Relaxed crystal structures

Ag2FeSnSe4 (I-42m), relaxed in r2SCAN:
{"group": "I-42m", "cell": {"a": 5.836, "c": 12.337}, "sites": [["Ag", "4d", 0, 0.5, 0.25], ["Fe", "2a", 0, 0, 0], ["Sn", "2b", 0, 0, 0.5], ["Se", "8i", 0.2397, 0.2397, 0.1168]]}

PbCu2FeSe4 (I-42m), relaxed in r2SCAN:
{"group": "I-42m", "cell": {"a": 5.856, "c": 11.164}, "sites": [["Cu", "4d", 0, 0.5, 0.25], ["Fe", "2a", 0, 0, 0], ["Pb", "2b", 0, 0, 0.5], ["Se", "8i", 0.2181, 0.2181, 0.14]]}

Cu2FeSnTe4 (I-42m), relaxed in r2SCAN:
{"group": "I-42m", "cell": {"a": 6.143, "c": 12.065}, "sites": [["Cu", "4d", 0, 0.5, 0.25], ["Fe", "2a", 0, 0, 0], ["Sn", "2b", 0, 0, 0.5], ["Te", "8i", 0.2355, 0.2355, 0.1355]]}

PbCu2FeTe4 (I-42m), relaxed in r2SCAN:
{"group": "I-42m", "cell": {"a": 6.208, "c": 12.156}, "sites": [["Cu", "4d", 0, 0.5, 0.25], ["Fe", "2a", 0, 0, 0], ["Pb", "2b", 0, 0, 0.5], ["Te", "8i", 0.2223, 0.2223, 0.1394]]}

Ag2FeSnTe4 (I-42m), relaxed in r2SCAN:
{"group": "I-42m", "cell": {"a": 6.296, "c": 12.895}, "sites": [["Ag", "4d", 0, 0.5, 0.25], ["Fe", "2a", 0, 0, 0], ["Sn", "2b", 0, 0, 0.5], ["Te", "8i", 0.2367, 0.2367, 0.122]]}

Ag2FeSnS4 (I-42m), relaxed in r2SCAN:
{"group": "I-42m", "cell": {"a": 5.544, "c": 11.901}, "sites": [["Ag", "4d", 0, 0.5, 0.25], ["Fe", "2a", 0, 0, 0], ["Sn", "2b", 0, 0, 0.5], ["S", "8i", 0.2407, 0.2407, 0.1139]]}

Ag2FeSnS4 (I-4), relaxed in r2SCAN:
{"group": "I-4", "cell": {"a": 5.77, "c": 11.031}, "sites": [["Ag", "2a", 0, 0, 0], ["Ag", "2c", 0, 0.5, 0.25], ["Fe", "2d", 0, 0.5, 0.75], ["Sn", "2b", 0, 0, 0.5], ["S", "8g", 0.2771, 0.2408, 0.1297]]}
